Relaxed crystal structures

NaBaRhH6 (F-43m), relaxed in r2SCAN:
{"group": "F-43m", "cell": {"a": 7.775}, "sites": [["Na", "4a", 0, 0, 0], ["Ba", "4b", 0.5, 0.5, 0.5], ["Rh", "4c", 0.25, 0.25, 0.25], ["H", "24g", 0.0364, 0.25, 0.25]]}

NaCaIrH6 (F-43m), relaxed in r2SCAN:
{"group": "F-43m", "cell": {"a": 7.176}, "sites": [["Na", "4a", 0, 0, 0], ["Ca", "4b", 0.5, 0.5, 0.5], ["Ir", "4c", 0.25, 0.25, 0.25], ["H", "24g", 0.0177, 0.25, 0.25]]}

NaYRuH6 (F-43m), relaxed in r2SCAN:
{"group": "F-43m", "cell": {"a": 6.995}, "sites": [["Na", "4a", 0, 0, 0], ["Y", "4b", 0.5, 0.5, 0.5], ["Ru", "4c", 0.25, 0.25, 0.25], ["H", "24g", 0.0075, 0.25, 0.25]]}

NaYRuH6 (F-43m), relaxed in LDA:
{"group": "F-43m", "cell": {"a": 6.87}, "sites": [["Na", "4a", 0, 0, 0], ["Y", "4b", 0.5, 0.5, 0.5], ["Ru", "4c", 0.25, 0.25, 0.25], ["H", "24g", 0.0036, 0.25, 0.25]]}

NaZrReH6 (F-43m), relaxed in r2SCAN:
{"group": "F-43m", "cell": {"a": 6.774}, "sites": [["Na", "4a", 0, 0, 0], ["Zr", "4b", 0.5, 0.5, 0.5], ["Re", "4c", 0.25, 0.25, 0.25], ["H", "24g", -0.008, 0.25, 0.25]]}

NaZrMnH6 (F-43m), relaxed in r2SCAN:
{"group": "F-43m", "cell": {"a": 6.519}, "sites": [["Na", "4a", 0, 0, 0], ["Zr", "4b", 0.5, 0.5, 0.5], ["Mn", "4c", 0.25, 0.25, 0.25], ["H", "24g", 0.0015, 0.25, 0.25]]}

NaZrTcH6 (F-43m), relaxed in r2SCAN:
{"group": "F-43m", "cell": {"a": 6.734}, "sites": [["Na", "4a", 0, 0, 0], ["Zr", "4b", 0.5, 0.5, 0.5], ["Tc", "4c", 0.25, 0.25, 0.25], ["H", "24g", -0.0086, 0.25, 0.25]]}

NaScRuH6 (F-43m), relaxed in r2SCAN:
{"group": "F-43m", "cell": {"a": 6.732}, "sites": [["Na", "4a", 0, 0, 0], ["Sc", "4b", 0.5, 0.5, 0.5], ["Ru", "4c", 0.25, 0.25, 0.25], ["H", "24g", -0.0006, 0.25, 0.25]]}

NaPH2 (Imm2), relaxed in r2SCAN:
{"group": "Imm2", "cell": {"a": 3.993, "b": 4.814, "c": 6.414}, "sites": [["Na", "2a", 0, 0, 0.52], ["P", "2a", 0, 0, -0.0114], ["H", "4c", 0.2554, 0, 0.1433]]}

KPH2 (Imm2), relaxed in r2SCAN:
{"group": "Imm2", "cell": {"a": 4.34, "b": 5.363, "c": 6.975}, "sites": [["K", "2a", 0, 0, 0.52], ["P", "2a", 0, 0, -0.0011], ["H", "4c", 0.2376, 0, 0.1402]]}

NaRuAlH6 (F-43m), relaxed in r2SCAN:
{"group": "F-43m", "cell": {"a": 6.506}, "sites": [["Na", "4a", 0, 0, 0], ["Al", "4b", 0.5, 0.5, 0.5], ["Ru", "4c", 0.25, 0.25, 0.25], ["H", "24g", -0.0062, 0.25, 0.25]]}

NaHfReH6 (F-43m), relaxed in r2SCAN:
{"group": "F-43m", "cell": {"a": 6.726}, "sites": [["Na", "4a", 0, 0, 0], ["Hf", "4b", 0.5, 0.5, 0.5], ["Re", "4c", 0.25, 0.25, 0.25], ["H", "24g", -0.0094, 0.25, 0.25]]}

NaZrReH6 (P63mc), relaxed in r2SCAN:
{"group": "P6_3mc", "cell": {"a": 4.771, "c": 7.847}, "sites": [["Na", "2a", 0, 0, 0.12], ["Zr", "2b", "1/3", "2/3", 0.3588], ["Re", "2b", "1/3", "2/3", -0.0176], ["H", "6c", 0.5074, 0.4926, 0.1075], ["H", "6c", 0.1588, 0.8412, 0.8564]]}

NaZrReH6 (R3m), relaxed in r2SCAN:
{"group": "R3m", "cell": {"a": 4.555, "c": 13.707}, "sites": [["Na", "3a", 0, 0, 0], ["Zr", "3a", 0, 0, 0.2082], ["Re", "3a", 0, 0, 0.7801], ["H", "9b", 0.1652, 0.8348, 0.5261], ["H", "9b", 0.1756, 0.8244, 0.3539]]}

NaZrTcH6 (F-43m), relaxed in LDA:
{"group": "F-43m", "cell": {"a": 6.628}, "sites": [["Na", "4a", 0, 0, 0], ["Zr", "4b", 0.5, 0.5, 0.5], ["Tc", "4c", 0.25, 0.25, 0.25], ["H", "24g", -0.0126, 0.25, 0.25]]}

NaZrTcH6 (P4/nmm), relaxed in r2SCAN:
{"group": "P4/nmm", "origin": 2, "cell": {"a": 4.855, "c": 7.213}, "sites": [["Na", "2a", 0.75, 0.25, 0], ["Zr", "2b", 0.75, 0.25, 0.5], ["Tc", "2c", 0.25, 0.25, 0.3043], ["H", "2c", 0.25, 0.25, 0.0599], ["H", "2c", 0.25, 0.25, 0.5426], ["H", "8j", 0.004, 0.004, 0.7121]]}

NaZrTcH6 (R-3m), relaxed in r2SCAN:
{"group": "R-3m", "cell": {"a": 4.798, "c": 24.755}, "sites": [["Na", "6c", 0, 0, 0.1316], ["Zr", "6c", 0, 0, 0.2899], ["Tc", "6c", 0, 0, 0.4025], ["H", "18h", 0.1547, 0.8453, 0.0342], ["H", "18h", 0.1603, 0.8397, 0.2219]]}
